Relaxed structures: AlAs0.6875P0.3125/Al0.4375Ga0.5625As on GaAs(001)

Each layer is strained to the substrate's lattice, and an alloy is one quasirandom cell.

A superlattice of the two layers (Al34As42Ga14P6), relaxed in r2SCAN:
96
Lattice="7.9917 0 0 0 7.9917 0 0 0 33.6405" pbc="T T T"
Al 7.988 3.994 0.649
Al 4.037 0.001 0.698
Al 7.95 0 0.695
Al 4 3.993 0.652
As 1.996 0.002 2.076
P 5.996 0.001 2.064
As 1.996 3.993 2.058
As 5.996 3.995 2.061
Al 5.995 1.956 3.434
Al 5.998 6.035 3.428
Al 1.997 2.006 3.483
Al 1.994 5.985 3.476
As 4.012 2.002 4.872
As 7.975 2.002 4.877
As 4.012 5.99 4.854
As 7.976 5.99 4.874
Al 7.989 -0.001 6.277
Al 4.045 4.006 6.29
Al 7.941 3.997 6.306
Al 3.999 7.982 6.261
As 2.006 4.005 7.67
P 5.985 4.006 7.674
As 2.006 7.982 7.674
As 5.986 7.983 7.676
Al 5.952 2.041 9.021
Al 2.042 1.996 9.067
Al 2.001 5.996 9.102
Al 5.99 5.952 9.057
P 4.013 1.999 10.404
As 7.977 1.999 10.403
P 4.011 5.993 10.402
P 7.976 5.993 10.4
Al 4 3.999 11.716
Al 4.046 7.988 11.732
Al 7.988 4.04 11.753
Al 7.941 7.949 11.769
As 2.009 4.005 13.138
As 5.983 4.004 13.144
As 2.008 7.984 13.113
P 5.984 7.983 13.131
Al 1.997 1.99 14.529
Al 5.994 1.952 14.497
Al 2.007 6.002 14.545
Al 5.983 6.04 14.512
As 4.003 1.988 15.927
As 7.983 1.988 15.928
As 4.004 6.005 15.947
As 7.981 6.005 15.929
Ga 4.005 3.993 17.346
Al 7.983 3.997 17.332
Al 0.001 0 17.353
Ga 3.996 0.004 17.365
As 1.994 3.992 18.746
As 1.994 0.006 18.77
As 5.998 0.003 18.771
As 5.997 3.994 18.763
Al 1.999 2.006 20.177
Ga 5.992 2.001 20.184
Ga 2 5.989 20.168
Ga 5.991 5.991 20.177
As 0.002 1.998 21.593
As 3.993 2.001 21.592
As 0.001 5.994 21.588
As 3.994 5.992 21.589
Ga -0.001 3.999 23.004
Ga 3.998 3.998 23.005
Al 0 7.991 23.003
Ga 3.998 7.991 23.004
As 1.997 0.001 24.419
As 5.996 0.002 24.419
As 2 3.996 24.421
As 5.993 3.993 24.421
Al 2 1.998 25.831
Al 5.992 1.997 25.839
Al 1.998 5.994 25.827
Ga 5.99 5.992 25.83
As 0.002 1.999 27.246
As 3.994 2.001 27.248
As 0.002 5.991 27.243
As 3.993 5.991 27.247
Al 0.004 3.998 28.659
Ga 3.994 3.997 28.672
Al 0 7.989 28.651
Ga 3.998 7.989 28.662
As 1.995 0.001 30.068
As 1.994 3.993 30.089
As 5.998 3.996 30.072
As 5.998 7.991 30.066
Al 2 1.985 31.495
Ga 5.993 1.995 31.483
Ga 2.001 6.004 31.491
Ga 5.99 5.995 31.481
As 4 1.984 32.905
As 7.988 1.985 32.902
As 4.002 6.004 32.908
As 7.985 6.005 32.903
